Relaxed point defects in Ba3CaRu2O9 (P63/mmc)

Each is one defect in a periodic cell, named by the atoms that it adds and removes. Nearby atoms may have rearranged, and its site needn't be the most stable one. Unless it was free, the lattice is the bulk crystal's, which may come from another functional.

One interstitial C atom (Ba18CCa6O54Ru12, net moment 2 μB), relaxed in r2SCAN with the lattice free:
91
Lattice="8.9201 5.1127 -0.0772 -0.0217 10.2636 0.0257 -0.1452 0.0369 14.6169" pbc="T T T"
Ca 2.989 5.114 -0.006
Ca 0.018 10.284 0.044
Ba 8.793 8.627 0.92
O 4.705 5.986 1.141
O 7.642 11.134 1.138
O 6.022 8.406 1.206
O 1.78 11.044 1.236
O 3.196 3.271 1.275
O 0.096 8.412 1.268
O 4.458 11.172 1.327
Ba 5.911 13.625 1.333
O 1.474 6.013 1.401
O 7.469 6.07 1.356
Ba 3.008 8.612 1.366
Ru 5.981 6.822 2.245
Ru 0.037 6.84 2.305
Ru 3.047 11.94 2.453
C 1.66 2.419 3.27
O 0.635 2.942 3.538
O 4.536 7.529 3.5
Ba 5.992 10.224 3.544
O 7.572 12.758 3.485
Ba 3.009 5.235 3.584
O 5.935 5.306 3.631
O 8.859 10.509 3.629
Ba 8.762 15.251 3.575
O 1.28 7.631 3.736
O 7.107 7.638 3.7
O 3.197 10.34 3.784
O 4.457 12.618 3.825
Ru 5.809 6.866 4.97
Ru 3.003 11.915 5.034
Ru 8.792 11.995 4.95
O 1.406 0.947 5.718
O 2.733 3.377 5.746
Ba 5.891 3.454 5.91
O 4.363 6.057 5.889
Ba 2.869 8.542 5.925
O 5.697 8.486 5.934
O 7.335 11.212 5.867
O 8.694 13.625 5.911
Ba 8.773 8.59 6.032
O 7.136 6.125 6.098
O 1.173 6.126 6.166
O 4.097 11.301 6.397
Ca -0.034 0.046 7.274
Ca 2.891 5.105 7.259
Ca 5.868 10.27 7.297
O 4.605 4.14 8.411
O 7.56 9.298 8.427
O 1.643 9.322 8.452
O 0.058 1.828 8.633
Ba 5.866 6.825 8.646
O 3.014 6.914 8.631
O 7.356 14.485 8.641
O 1.393 4.204 8.664
Ba -0.052 6.89 8.706
O 4.407 9.307 8.707
O 6.039 12.054 8.654
Ba 2.915 11.973 8.839
Ru -0.04 3.433 9.618
Ru 2.935 8.54 9.593
Ru 5.917 13.689 9.576
O 7.489 7.786 10.82
O 8.799 10.111 10.845
O 5.828 4.997 10.856
O 1.522 7.802 10.869
O 2.85 10.103 10.902
Ba 5.817 10.306 10.946
O 4.528 12.933 10.857
Ba -0.106 0.052 10.972
O 1.234 2.699 11.034
Ba 2.855 5.173 10.953
O 4.18 7.798 11.039
O 7.185 12.987 11.022
Ru 5.789 3.484 12.24
Ru 8.759 8.589 12.192
Ru 2.782 8.596 12.282
O 4.33 4.28 13.139
O 7.317 9.387 13.147
Ba 5.76 6.858 13.181
O 1.33 9.405 13.183
Ba 8.766 12.049 13.165
O 7.094 4.319 13.316
O 2.728 7.019 13.315
O 8.714 7.027 13.257
O 4.105 9.416 13.342
O 5.732 12.165 13.286
O 1.146 4.304 13.357
Ba 2.844 11.999 13.447
Ca 5.768 10.316 14.558
